Relaxed structures from a DFT study of the gas-phase reaction Si(CH3)2(N(CH3)2)2 + Si(NH2)4 → Si(CH3)2(NH2)(N(CH3)2) + Si(NH2)3(N(CH3)2); second reactant: a molecular model of an amino group, surface modeled: silicon nitride

They can include metastable forms and fragments. Learned potentials proposed many of the starting structures.

A free molecule (4 C, 14 H, 2 N and 1 Si atoms, singlet), relaxed in ωB97X-D3(BJ):
21
pbc="F F F"
C -1.78 -0.232 -1.182
H -1.953 -1.319 -1.321
H -1.239 0.139 -2.063
H -2.772 0.258 -1.17
N -1.052 0.063 0.035
C -1.758 -0.356 1.231
H -2.738 0.152 1.308
H -1.949 -1.448 1.247
H -1.174 -0.094 2.126
Si 0.662 0.261 0.096
C 1.238 0.87 -1.578
H 2.31 1.117 -1.518
H 1.117 0.112 -2.369
H 0.701 1.781 -1.888
C 1.595 -1.307 0.52
H 1.452 -2.066 -0.266
H 2.678 -1.125 0.612
H 1.241 -1.735 1.471
N 0.985 1.348 1.396
H 1.86 1.314 1.893
H 0.576 2.268 1.42

The products' complex (6 C, 26 H, 6 N and 2 Si atoms, singlet), relaxed in ωB97X-D3(BJ):
40
pbc="F F F"
C 2.377 2.18 1.246
H 3.105 1.356 1.367
H 1.884 2.349 2.213
H 2.952 3.09 0.986
N 1.392 1.848 0.228
C 2.007 1.632 -1.071
H 2.579 2.518 -1.412
H 1.24 1.411 -1.824
H 2.713 0.781 -1.03
Si 0.122 -2.096 -0.009
C -0.048 -3.782 0.786
H -0.694 -3.74 1.677
H 0.93 -4.186 1.095
H -0.494 -4.501 0.079
C 1.194 -2.235 -1.536
H 1.253 -1.278 -2.077
H 0.84 -3.008 -2.236
H 2.217 -2.509 -1.23
N -1.406 -1.428 -0.504
C -2.001 -1.771 -1.783
H -2.685 -0.968 -2.117
H -2.592 -2.709 -1.744
H -1.228 -1.887 -2.555
C -2.406 -1.194 0.526
H -3.056 -0.343 0.252
H -3.056 -2.076 0.689
H -1.912 -0.944 1.475
N -0.643 2.098 2.008
H -1.508 2.472 2.368
H -0.491 1.156 2.34
Si -0.233 2.439 0.37
N -0.561 4.121 0.203
H -0.508 4.553 -0.707
H -0.276 4.759 0.93
N 0.75 -1.042 1.2
H 1.353 -1.425 1.912
H 1.039 -0.106 0.925
N -1.076 1.704 -0.934
H -1.993 2.071 -1.144
H -1.082 0.689 -0.962

An intermediate (6 C, 26 H, 6 N and 2 Si atoms, singlet), relaxed in ωB97X-D3(BJ):
40
pbc="F F F"
C -2.134 -1.151 -2.07
H -2.548 -2.033 -2.6
H -3.003 -0.506 -1.811
H -1.52 -0.596 -2.793
N -1.367 -1.542 -0.91
C -2.191 -2.3 0.003
H -1.662 -2.526 0.937
H -3.122 -1.761 0.282
H -2.51 -3.265 -0.442
Si 0.277 -0.912 -0.553
C 0.802 -2.256 0.665
H 0.362 -3.223 0.384
H 1.896 -2.377 0.674
H 0.492 -2.024 1.694
C 0.967 -0.993 -2.314
H 1.075 -0.006 -2.793
H 0.373 -1.632 -2.981
H 1.98 -1.423 -2.25
N -0.287 0.776 0.177
C -1.5 0.655 1.003
H -1.31 -0.037 1.835
H -1.768 1.637 1.412
H -2.332 0.273 0.399
C -0.571 1.725 -0.922
H 0.308 1.843 -1.566
H -0.809 2.713 -0.499
H -1.423 1.376 -1.522
N 2.029 0.129 -0.067
H 2.407 0.566 -0.899
H 2.779 -0.436 0.311
Si 1.27 1.42 1.142
N 0.422 2.623 2.158
H 0.117 3.498 1.76
H -0.237 2.326 2.86
N 1.597 0.382 2.489
H 2.151 -0.454 2.444
H 1.567 0.771 3.417
N 2.178 2.678 0.347
H 2.249 3.574 0.801
H 2.997 2.484 -0.205
